Relaxed structures from a DFT study of Nb on Si's site in Si3N4 (P63/m)

They can include metastable forms and reference structures, such as a clean host or a free molecule. Learned potentials proposed many of the starting structures, and made any amorphous part.

A periodic cell (N96NbSi71, charge -1, net moment 2 μB), relaxed in DD-r2SCAN (24.8% exact exchange):
168
Lattice="0 -13.1054 0 11.3496 -6.5527 0 -3.7832 6.5527 11.5686" pbc="T T T"
Si 5.355 -14.616 0.735
Si 9.978 -14.234 0.741
N 5.172 -12.899 0.735
N 1.362 -11.142 0.726
N 8.937 -11.132 0.733
Si -0.213 -10.433 0.726
Si 7.355 -10.445 0.724
N -0.005 -8.73 0.718
N 4.799 -8.717 0.687
N 7.563 -8.736 0.72
Si 1.576 -8.058 0.708
Si 9.146 -8.064 0.729
Si 6.192 -7.697 0.703
N 1.416 -6.341 0.718
N 8.973 -6.344 0.724
N 5.157 -4.591 0.709
Si 3.578 -3.89 0.72
N 3.773 -2.182 0.743
N 1.011 -2.147 0.73
Si 2.41 -1.142 0.731
N 8.573 -15.234 0.818
Si 3.984 -9.201 2.12
N 2.4 -8.517 2.146
N 6.179 -6.745 2.138
N 10.339 -17.489 2.171
Si 7.766 -15.751 2.22
N 6.182 -15.067 2.188
N 2.381 -13.302 2.176
N 9.961 -13.294 2.192
Si 5.153 -11.951 2.175
Si 2.198 -11.586 2.172
Si 9.769 -11.584 2.179
N 3.781 -10.912 2.162
N 6.552 -10.941 2.17
N 9.979 -8.51 2.172
Si 1.376 -5.4 2.162
Si 8.943 -5.396 2.169
Si 5.987 -5.033 2.156
N 0.003 -4.36 2.163
N 2.773 -4.387 2.166
N 7.569 -4.358 2.183
Si 0.208 -2.654 2.166
N 4.792 -8.683 3.52
N 8.575 -15.248 3.649
Si 5.357 -14.616 3.626
Si 9.975 -14.245 3.627
N 5.183 -12.896 3.623
N 1.371 -11.145 3.621
N 8.931 -11.137 3.621
Si -0.208 -10.441 3.617
Si 7.355 -10.435 3.613
N -0.011 -8.735 3.6
N 7.567 -8.73 3.606
Si 1.572 -8.065 3.6
Si 9.149 -8.057 3.616
Si 6.198 -7.683 3.592
N 1.395 -6.347 3.602
N 8.984 -6.341 3.611
N 5.154 -4.583 3.603
Si 3.573 -3.892 3.613
N 1.015 -2.167 3.609
N 3.775 -2.183 3.625
Si 2.407 -1.145 3.619
Si 3.992 -9.165 4.968
N 2.389 -8.525 5.03
N 6.283 -6.697 5.003
Si 6.007 -5.014 5.043
N -0.017 -4.381 5.047
Si 0.204 -2.682 5.043
Si 5.167 -11.95 5.07
Si 2.21 -11.587 5.073
N 3.796 -10.9 5.067
N 6.559 -10.932 5.058
N -1.408 -6.754 5.074
Si 1.364 -5.413 5.055
Si 8.943 -5.397 5.058
Si -1.602 -5.045 5.07
N 2.767 -4.4 5.054
N 7.586 -4.344 5.07
Si 7.783 -2.647 5.083
N -1.357 -1.955 5.052
N 6.189 -1.996 5.057
N 2.389 -0.209 5.07
N -1.016 2.174 5.056
N 4.896 -8.574 6.209
N 8.573 -15.252 6.527
N 5.275 -12.949 6.482
N 1.342 -11.18 6.504
N 8.905 -11.155 6.522
Si -0.211 -10.438 6.503
Si 7.341 -10.408 6.503
N -0.005 -8.739 6.487
N 7.613 -8.719 6.506
Si 1.601 -8.076 6.52
Si 9.184 -8.053 6.505
Si -1.365 -7.703 6.516
Si 6.253 -7.658 6.451
N 1.386 -6.35 6.492
N 8.991 -6.339 6.505
N 5.159 -4.602 6.498
Si 3.574 -3.918 6.504
N 1.017 -2.225 6.48
N 3.78 -2.207 6.507
Si 5.37 -1.556 6.503
Si 2.39 -1.193 6.495
N -0.009 -4.388 7.949
Si 0.221 -2.688 7.941
N -1.331 -1.946 7.946
N 2.251 -0.311 7.946
Si 5.179 -12.078 7.957
N 3.732 -11.274 7.957
N 6.447 -10.847 7.954
Nb 4.295 -9.392 7.952
N 2.375 -8.489 7.952
N -1.397 -6.761 7.962
N 6.195 -6.755 7.951
Si 1.369 -5.431 7.952
Si -1.594 -5.049 7.957
Si 5.989 -5.049 7.953
N 2.772 -4.414 7.953
N 7.573 -4.368 7.956
Si 7.779 -2.663 7.965
N 6.187 -2.001 7.961
Si -2.4 1.157 7.951
Si 2.129 1.405 7.95
N -1.018 2.182 7.952
Si 7.34 -10.408 9.405
N -0.004 -8.738 9.424
N 7.611 -8.719 9.391
Si 1.602 -8.075 9.384
Si -1.365 -7.704 9.407
N 1.385 -6.349 9.413
N -2.445 -4.604 9.392
N 5.16 -4.6 9.407
Si 3.574 -3.918 9.401
N 1.018 -2.225 9.4
N 3.781 -2.207 9.403
Si 5.372 -1.556 9.417
Si -2.168 -1.5 9.388
Si 2.391 -1.193 9.398
N -2.359 0.214 9.395
N 5.277 0.156 9.432
N 1.342 1.925 9.396
Si -0.21 2.668 9.401
N -2.776 4.406 9.405
Si 6.251 -7.658 9.451
N 4.896 -8.576 9.697
Si 5.168 -11.951 10.844
N 3.797 -10.901 10.844
Si 1.362 -5.412 10.85
Si -1.604 -5.046 10.844
N -0.019 -4.381 10.849
N 7.587 -4.344 10.844
Si 0.201 -2.682 10.833
N -1.361 -1.957 10.838
N 2.394 -0.208 10.821
Si -2.406 1.156 10.843
Si 2.212 1.518 10.827
N -1.016 2.175 10.849
N 6.559 -10.932 10.851
Si 3.992 -9.166 10.939
N 2.39 -8.524 10.874
N -1.411 -6.757 10.852
N 6.28 -6.696 10.898
Si 6.008 -5.013 10.862
N 2.766 -4.401 10.851
Si 7.786 -2.647 10.853
N 6.193 -1.995 10.866

A periodic cell (N96NbSi71, charge +1), relaxed in r2SCAN:
168
Lattice="0 -13.173 0 11.4081 -6.5865 0 -3.8027 6.5865 11.6245" pbc="T T T"
Si 6.223 -7.74 0.62
N 8.625 -15.338 0.734
Si 5.388 -14.692 0.727
Si 10.036 -14.335 0.741
N 5.212 -12.968 0.728
N 1.374 -11.208 0.726
N 8.985 -11.198 0.747
Si -0.212 -10.512 0.727
Si 7.399 -10.502 0.734
N -0.001 -8.797 0.73
N 4.82 -8.758 0.71
N 7.603 -8.775 0.733
Si 1.585 -8.11 0.717
Si 9.204 -8.098 0.721
N 1.411 -6.386 0.722
N 9.001 -6.377 0.724
N 5.169 -4.552 0.686
Si 3.571 -3.89 0.71
N 1.029 -2.184 0.717
N 3.794 -2.181 0.728
Si 2.416 -1.147 0.72
N 6.209 -6.678 1.98
Si 3.982 -9.282 2.141
Si 6.014 -4.957 2.125
N 10.389 -17.611 2.187
Si 7.825 -15.811 2.188
N 6.224 -15.146 2.184
N 2.39 -13.383 2.178
N 10.029 -13.391 2.186
Si 5.183 -12.028 2.178
Si 2.206 -11.663 2.175
Si 9.84 -11.675 2.181
N 3.802 -10.989 2.169
N 6.591 -11.009 2.187
N 2.421 -8.56 2.172
N 10.07 -8.536 2.167
Si 1.392 -5.443 2.178
Si 8.969 -5.425 2.169
N 0.013 -4.399 2.179
N 2.793 -4.419 2.174
N 7.616 -4.353 2.184
Si 0.235 -2.688 2.169
N 8.628 -15.319 3.64
Si 5.391 -14.692 3.636
Si 10.046 -14.327 3.644
N 5.21 -12.969 3.635
N 9.006 -11.279 3.641
N 1.38 -11.202 3.626
Si 7.433 -10.603 3.638
Si -0.207 -10.509 3.63
N 7.732 -8.9 3.633
N 0.004 -8.795 3.636
N 4.757 -8.79 3.634
Si 1.592 -8.116 3.634
Si 9.275 -8.12 3.631
Nb 6.295 -7.635 3.633
N 1.424 -6.39 3.634
N 8.889 -6.409 3.632
N 5.185 -4.645 3.634
Si 3.588 -3.921 3.633
N 1.032 -2.193 3.627
N 3.808 -2.207 3.631
Si 2.426 -1.163 3.624
Si 5.183 -12.028 5.092
Si 2.206 -11.662 5.077
N 3.802 -10.989 5.095
N 6.592 -11.01 5.088
Si 3.982 -9.282 5.127
N 2.421 -8.559 5.096
N -1.379 -6.805 5.103
Si 1.392 -5.443 5.09
Si 8.969 -5.425 5.094
Si -1.569 -5.09 5.101
Si 6.014 -4.957 5.144
N 0.012 -4.4 5.087
N 2.793 -4.419 5.092
N 7.616 -4.353 5.088
Si 0.234 -2.689 5.086
Si 7.826 -2.638 5.091
N 6.225 -1.973 5.089
N -1.338 -1.95 5.094
N 2.389 -0.209 5.068
N -1.019 2.149 5.074
N 6.209 -6.678 5.287
N 8.624 -15.335 6.547
N 5.212 -12.968 6.543
N 1.373 -11.204 6.524
N 8.985 -11.202 6.536
Si -0.214 -10.51 6.533
Si 7.4 -10.503 6.542
N -0.001 -8.795 6.544
N 7.603 -8.776 6.533
Si 9.203 -8.099 6.54
N 1.412 -6.386 6.546
N 9 -6.378 6.539
N 1.029 -2.187 6.536
N 3.794 -2.181 6.534
Si 5.389 -1.519 6.545
Si 2.415 -1.148 6.522
N 4.82 -8.758 6.558
Si 1.585 -8.109 6.552
Si -1.371 -7.747 6.554
Si 6.224 -7.741 6.646
N 5.17 -4.552 6.583
Si 3.571 -3.89 6.555
Si 5.183 -12.016 7.993
N 3.801 -10.976 7.993
N 6.586 -10.993 7.991
Si 4.007 -9.261 8.016
N 2.425 -8.558 8.002
N -1.405 -6.79 7.997
Si 1.377 -5.433 7.998
Si -1.594 -5.068 7.995
Si 6.006 -5.049 8.026
N -0.004 -4.393 7.989
N 2.774 -4.406 8.003
N 7.601 -4.387 7.994
Si 0.207 -2.68 7.982
Si 7.812 -2.668 7.995
N -1.377 -1.969 7.987
N 6.228 -1.966 7.995
N 2.385 -0.197 7.962
Si -2.428 1.158 7.995
Si 2.207 1.526 7.977
N -1.025 2.173 7.984
N 6.182 -6.779 8.062
Si 7.392 -10.498 9.448
N -0.005 -8.778 9.447
N 7.6 -8.781 9.45
Si -1.385 -7.739 9.448
N -2.431 -4.612 9.444
N 1.015 -2.178 9.429
N 3.796 -2.189 9.44
Si -2.215 -1.518 9.441
Si 5.39 -1.515 9.444
Si 2.412 -1.153 9.398
N -2.398 0.205 9.443
N 5.207 0.208 9.444
N 1.369 1.985 9.422
Si -0.219 2.68 9.435
N -2.786 4.413 9.445
N 4.82 -8.765 9.464
Si 1.587 -8.104 9.452
Si 6.219 -7.742 9.492
N 1.409 -6.38 9.451
N 5.17 -4.604 9.472
Si 3.585 -3.906 9.455
N 2.377 -0.192 10.829
Si 5.178 -12.015 10.893
N 3.797 -10.975 10.903
N 6.583 -11.001 10.899
Si 4.007 -9.258 10.912
N 2.425 -8.554 10.904
N -1.415 -6.787 10.896
N 6.2 -6.787 10.929
Si 1.38 -5.43 10.901
Si -1.594 -5.065 10.894
Si 6.012 -5.063 10.916
N -0.002 -4.39 10.895
N 2.78 -4.404 10.91
N 7.602 -4.391 10.901
Si 0.204 -2.676 10.877
Si 7.815 -2.676 10.894
N -1.379 -1.973 10.891
N 6.229 -1.966 10.897
Si -2.426 1.154 10.895
Si 2.202 1.537 10.868
N -1.028 2.179 10.887

A periodic cell (N96NbSi71, net moment 1 μB), relaxed in r2SCAN:
168
Lattice="0 -13.173 0 11.4081 -6.5865 0 -3.8027 6.5865 11.6245" pbc="T T T"
Si 5.387 -14.689 0.741
N 5.203 -12.965 0.735
N 1.368 -11.201 0.728
N 8.981 -11.193 0.737
Si -0.213 -10.491 0.732
Si 7.393 -10.498 0.729
N -0.005 -8.776 0.721
N 4.825 -8.761 0.69
N 7.603 -8.782 0.725
Si 1.586 -8.1 0.711
Si 9.195 -8.109 0.733
Si 6.226 -7.739 0.708
N 1.415 -6.376 0.72
N 9.021 -6.381 0.731
N 5.181 -4.614 0.716
Si 3.594 -3.91 0.723
N 1.019 -2.165 0.732
N 3.799 -2.194 0.737
Si 2.422 -1.15 0.732
N 8.622 -15.326 0.816
Si 10.03 -14.312 0.751
Si 4.005 -9.254 2.124
N 10.39 -17.58 2.183
Si 7.809 -15.838 2.236
N 6.22 -15.145 2.197
N 2.394 -13.373 2.184
N 10.008 -13.365 2.203
Si 5.181 -12.015 2.184
Si 2.209 -11.65 2.179
Si 9.818 -11.645 2.189
N 3.8 -10.972 2.17
N 6.585 -10.997 2.181
N 2.417 -8.558 2.158
N 10.032 -8.556 2.184
N 6.206 -6.782 2.151
Si 1.381 -5.428 2.171
Si 8.988 -5.427 2.183
Si 6.016 -5.06 2.17
N 0.002 -4.384 2.175
N 2.786 -4.411 2.175
N 7.607 -4.383 2.194
Si 0.21 -2.67 2.178
N 4.82 -8.741 3.543
Si 5.387 -14.695 3.643
Si 10.029 -14.32 3.648
N 5.213 -12.967 3.637
N 1.376 -11.203 3.634
N 8.976 -11.197 3.639
Si -0.209 -10.496 3.634
Si 7.393 -10.492 3.63
N -0.004 -8.78 3.626
N 7.604 -8.777 3.629
Si 1.585 -8.102 3.614
Si 9.197 -8.1 3.633
Si 6.23 -7.727 3.604
N 1.404 -6.378 3.62
N 9.022 -6.376 3.633
N 5.178 -4.608 3.622
Si 3.59 -3.912 3.628
N 1.021 -2.178 3.627
N 3.797 -2.195 3.638
Si 2.419 -1.154 3.632
N 8.624 -15.333 3.669
Si 4.008 -9.256 4.967
N 6.266 -6.749 5.04
Si 5.195 -12.021 5.087
Si 2.212 -11.659 5.087
N 3.808 -10.976 5.076
N 6.589 -10.991 5.084
N 2.422 -8.556 5.061
N -1.413 -6.789 5.1
Si 1.371 -5.43 5.074
Si 8.989 -5.425 5.083
Si -1.606 -5.069 5.093
Si 6.028 -5.042 5.07
N -0.015 -4.396 5.075
N 2.78 -4.418 5.078
N 7.618 -4.374 5.095
Si 0.209 -2.686 5.071
Si 7.821 -2.665 5.109
N -1.364 -1.963 5.079
N 6.224 -1.996 5.086
N 2.396 -0.212 5.09
N -1.017 2.178 5.084
N 4.941 -8.72 6.27
N 5.274 -13.002 6.524
N 1.368 -11.219 6.537
Si -0.208 -10.496 6.535
Si 7.387 -10.472 6.533
N -0.002 -8.783 6.526
N 7.648 -8.769 6.538
Si 1.588 -8.095 6.53
Si 9.231 -8.095 6.536
Si -1.379 -7.742 6.548
Si 6.293 -7.706 6.486
N 1.393 -6.373 6.522
N 9.022 -6.374 6.538
N 5.18 -4.625 6.532
Si 3.589 -3.931 6.535
N 1.023 -2.215 6.519
N 3.801 -2.213 6.538
Si 5.397 -1.555 6.539
Si 2.411 -1.187 6.528
N 8.621 -15.341 6.559
N 8.955 -11.214 6.552
Si 5.209 -12.109 7.995
N 3.782 -11.204 7.994
N 6.493 -10.899 7.993
Nb 4.246 -9.298 7.991
N 2.39 -8.486 7.991
N -1.405 -6.795 8
N 6.175 -6.806 7.99
Si 1.374 -5.445 7.99
Si -1.6 -5.074 7.995
Si 6.009 -5.071 7.992
N -0.01 -4.402 7.987
N 2.785 -4.432 7.991
N 7.605 -4.398 7.995
Si 0.221 -2.693 7.98
Si 7.816 -2.682 8.004
N -1.344 -1.957 7.985
N 6.223 -2 7.999
N 2.322 -0.274 7.984
Si -2.414 1.162 7.989
Si 2.166 1.444 7.988
N -1.017 2.184 7.99
N 7.646 -8.769 9.439
N -2.454 -4.629 9.438
Si 3.589 -3.931 9.447
N 1.023 -2.215 9.438
N 3.802 -2.214 9.448
Si -2.179 -1.508 9.434
Si 2.412 -1.187 9.441
N -2.386 0.212 9.44
N 1.368 1.954 9.44
Si -0.208 2.677 9.446
Si 7.386 -10.472 9.454
N -0.002 -8.783 9.461
Si 1.588 -8.095 9.451
Si -1.38 -7.743 9.452
Si 6.292 -7.706 9.495
N 1.392 -6.373 9.458
N 5.18 -4.624 9.452
Si 5.398 -1.555 9.459
N 5.275 0.17 9.467
N -2.787 4.418 9.45
N 4.941 -8.721 9.713
Si 5.196 -12.022 10.903
N 3.809 -10.977 10.91
N 6.589 -10.991 10.903
N 2.422 -8.556 10.919
N -1.416 -6.792 10.902
N 6.264 -6.748 10.94
Si 1.37 -5.43 10.906
Si -1.608 -5.071 10.897
Si 6.029 -5.041 10.914
N -0.018 -4.396 10.898
N 2.78 -4.418 10.904
N 7.619 -4.374 10.897
Si 0.206 -2.686 10.881
Si 7.824 -2.666 10.906
N -1.368 -1.964 10.89
N 6.228 -1.995 10.914
N 2.401 -0.211 10.877
Si -2.419 1.161 10.896
Si 2.214 1.515 10.889
N -1.017 2.179 10.897
Si 4.008 -9.256 11.016

A periodic cell (N96NbSi71, charge -1, net moment 2 μB), relaxed in r2SCAN:
168
Lattice="0 -13.173 0 11.4081 -6.5865 0 -3.8027 6.5865 11.6245" pbc="T T T"
Si 5.382 -14.691 0.739
Si 10.029 -14.308 0.742
N 5.2 -12.966 0.739
N 1.368 -11.2 0.729
N 8.983 -11.191 0.737
Si -0.214 -10.487 0.729
Si 7.393 -10.499 0.727
N -0.005 -8.775 0.721
N 4.824 -8.762 0.69
N 7.602 -8.781 0.723
Si 1.585 -8.1 0.711
Si 9.194 -8.105 0.732
Si 6.224 -7.737 0.707
N 1.424 -6.374 0.722
N 9.02 -6.377 0.727
N 5.182 -4.616 0.713
Si 3.596 -3.91 0.723
N 1.016 -2.158 0.733
N 3.792 -2.194 0.747
Si 2.421 -1.148 0.735
N 8.617 -15.314 0.82
Si 4.005 -9.249 2.131
N 6.21 -6.78 2.149
N 10.392 -17.58 2.181
Si 7.806 -15.832 2.23
N 6.214 -15.144 2.198
N 2.393 -13.371 2.186
N 10.012 -13.363 2.202
Si 5.18 -12.013 2.186
Si 2.209 -11.646 2.182
Si 9.819 -11.645 2.189
N 3.8 -10.969 2.172
N 6.586 -10.998 2.18
N 2.413 -8.561 2.157
N 10.031 -8.554 2.183
Si 1.383 -5.428 2.173
Si 8.989 -5.424 2.179
Si 6.017 -5.06 2.167
N 0.003 -4.383 2.173
N 2.787 -4.411 2.177
N 7.608 -4.38 2.193
Si 0.209 -2.668 2.177
N 4.816 -8.729 3.539
Si 5.385 -14.691 3.644
Si 10.026 -14.319 3.644
N 5.21 -12.963 3.64
N 1.377 -11.203 3.638
N 8.977 -11.196 3.638
Si -0.209 -10.496 3.634
Si 7.393 -10.489 3.631
N -0.011 -8.78 3.618
N 7.606 -8.776 3.624
Si 1.579 -8.106 3.617
Si 9.196 -8.098 3.633
Si 6.229 -7.723 3.611
N 1.403 -6.38 3.619
N 9.031 -6.374 3.629
N 5.179 -4.607 3.621
Si 3.592 -3.913 3.631
N 1.021 -2.178 3.627
N 3.794 -2.194 3.642
Si 2.419 -1.151 3.636
N 8.619 -15.326 3.666
Si 4.009 -9.214 4.992
N 6.313 -6.734 5.03
Si 5.194 -12.01 5.095
Si 2.22 -11.647 5.097
N 3.814 -10.957 5.091
N 6.593 -10.988 5.083
N 2.4 -8.57 5.054
N -1.414 -6.789 5.098
Si 1.373 -5.442 5.08
Si 8.989 -5.425 5.082
Si -1.609 -5.071 5.094
Si 6.038 -5.042 5.068
N -0.016 -4.404 5.072
N 2.781 -4.423 5.078
N 7.625 -4.367 5.095
Si 0.206 -2.695 5.068
Si 7.823 -2.66 5.108
N -1.363 -1.964 5.077
N 6.221 -2.005 5.082
N 2.4 -0.209 5.094
N -1.022 2.185 5.081
N 4.913 -8.615 6.242
N 5.301 -13.015 6.514
N 1.348 -11.238 6.536
Si -0.212 -10.492 6.535
Si 7.381 -10.462 6.535
N -0.003 -8.784 6.52
N 7.651 -8.765 6.537
Si 9.23 -8.095 6.537
Si -1.371 -7.743 6.547
Si 6.282 -7.701 6.488
N 1.396 -6.384 6.524
N 9.038 -6.372 6.537
N 5.186 -4.624 6.53
Si 3.593 -3.938 6.536
N 1.023 -2.234 6.512
N 3.799 -2.217 6.538
Si 5.398 -1.562 6.535
Si 2.402 -1.197 6.526
N 8.618 -15.329 6.558
N 8.952 -11.214 6.553
Si 1.611 -8.118 6.552
Si 5.206 -12.137 7.995
N 3.751 -11.325 7.995
N 6.484 -10.904 7.993
Nb 4.321 -9.439 7.991
N 2.395 -8.536 7.991
N -1.403 -6.795 8
N 6.227 -6.786 7.99
Si 1.378 -5.458 7.991
Si -1.601 -5.075 7.995
Si 6.021 -5.072 7.991
N -0.008 -4.41 7.987
N 2.787 -4.437 7.991
N 7.613 -4.389 7.995
Si 0.222 -2.701 7.98
Si 7.82 -2.675 8.003
N -1.338 -1.956 7.985
N 6.22 -2.009 7.999
N 2.265 -0.309 7.985
Si -2.413 1.163 7.989
Si 2.14 1.414 7.989
N -1.023 2.193 7.991
N 7.65 -8.765 9.437
Si 1.612 -8.118 9.43
N -2.457 -4.628 9.437
Si 3.593 -3.938 9.447
N 1.023 -2.234 9.445
N 3.801 -2.218 9.448
Si -2.18 -1.508 9.433
Si 2.404 -1.198 9.443
N -2.37 0.215 9.44
N 1.348 1.935 9.442
Si -0.212 2.681 9.447
Si 7.38 -10.462 9.451
N -0.003 -8.784 9.467
Si -1.371 -7.743 9.452
Si 6.28 -7.701 9.491
N 1.395 -6.384 9.457
N 5.186 -4.623 9.453
Si 5.399 -1.563 9.463
N 5.303 0.158 9.477
N -2.789 4.429 9.451
N 4.913 -8.617 9.741
Si 5.195 -12.012 10.896
N 3.815 -10.958 10.897
N 6.592 -10.988 10.903
N 2.4 -8.569 10.927
N -1.417 -6.792 10.904
N 6.31 -6.732 10.948
Si 1.371 -5.441 10.902
Si -1.612 -5.072 10.896
Si 6.038 -5.041 10.914
N -0.018 -4.404 10.901
N 2.781 -4.424 10.904
N 7.626 -4.367 10.896
Si 0.203 -2.695 10.886
Si 7.826 -2.661 10.905
N -1.367 -1.967 10.891
N 6.226 -2.004 10.918
N 2.405 -0.209 10.874
Si -2.418 1.162 10.896
Si 2.222 1.525 10.88
N -1.022 2.186 10.901
Si 4.009 -9.215 10.992
